Relaxed point defects in TiGePt (F-43m)

Each is one defect in a periodic cell, named by the atoms that it adds and removes. Nearby atoms may have rearranged, and its site needn't be the most stable one. Unless it was free, the lattice is the bulk crystal's, which may come from another functional.

One interstitial O atom (Ge16OPt16Ti16), relaxed in r2SCAN with the lattice free:
49
Lattice="5.9378 -5.9487 -5.9378 5.9666 6.0109 5.9044 5.9044 -6.0109 5.9666" pbc="T T T"
Pt 7.45 -4.542 -4.381
Ti 8.94 -5.982 -2.934
Ti 5.993 -2.959 -2.939
Pt 7.413 -7.474 -1.469
Pt 4.501 -4.425 -1.468
Pt 7.44 -1.464 -1.505
Ti 5.926 -5.978 0.022
Ge 8.927 -5.959 -0.006
Ti 2.996 -2.979 0.019
Ge 5.975 -2.958 0.037
Ti 8.919 -2.97 -0.021
Ge 3.001 -0.004 -0.001
Ge 8.913 0.019 -0.033
Ge 11.585 -9.338 0.291
Pt 10.435 -7.466 1.44
Pt 10.448 -1.465 1.427
Pt 7.43 -4.484 1.511
Pt 4.493 -1.5 1.513
Ge 11.881 -5.959 2.948
Ti 14.809 -5.982 2.936
Ge 8.997 -2.926 2.878
Ge 5.961 0.072 2.893
Ti 9.006 0.166 2.869
Ge 8.913 -8.955 2.962
Ti 8.908 -5.997 2.967
Ge 2.995 -3.019 2.975
Ti 11.896 -2.97 2.956
Ge 11.909 0.019 2.962
Ti 6.032 -3.028 3.093
Pt 7.615 -1.188 4.26
Pt 10.364 -4.484 4.445
Pt 16.256 -4.542 4.426
Pt 4.479 1.519 4.434
Pt 7.423 -7.506 4.453
O 6.946 -3.096 4.929
Ti 8.783 -3.028 5.843
Ti 11.853 -5.978 5.949
Ge 11.839 -2.958 5.9
Ti 14.815 -2.959 5.882
Ti 5.982 0.062 5.893
Ge 8.983 0.072 5.914
Ge 5.992 3.006 5.884
Ti 5.982 5.919 5.893
Pt 13.343 -4.425 7.374
Pt 10.362 -1.5 7.382
Pt 7.441 1.519 7.397
Ge 8.9 -3.019 8.88
Ti 11.856 -2.979 8.879
Ge 11.876 -0.004 8.874
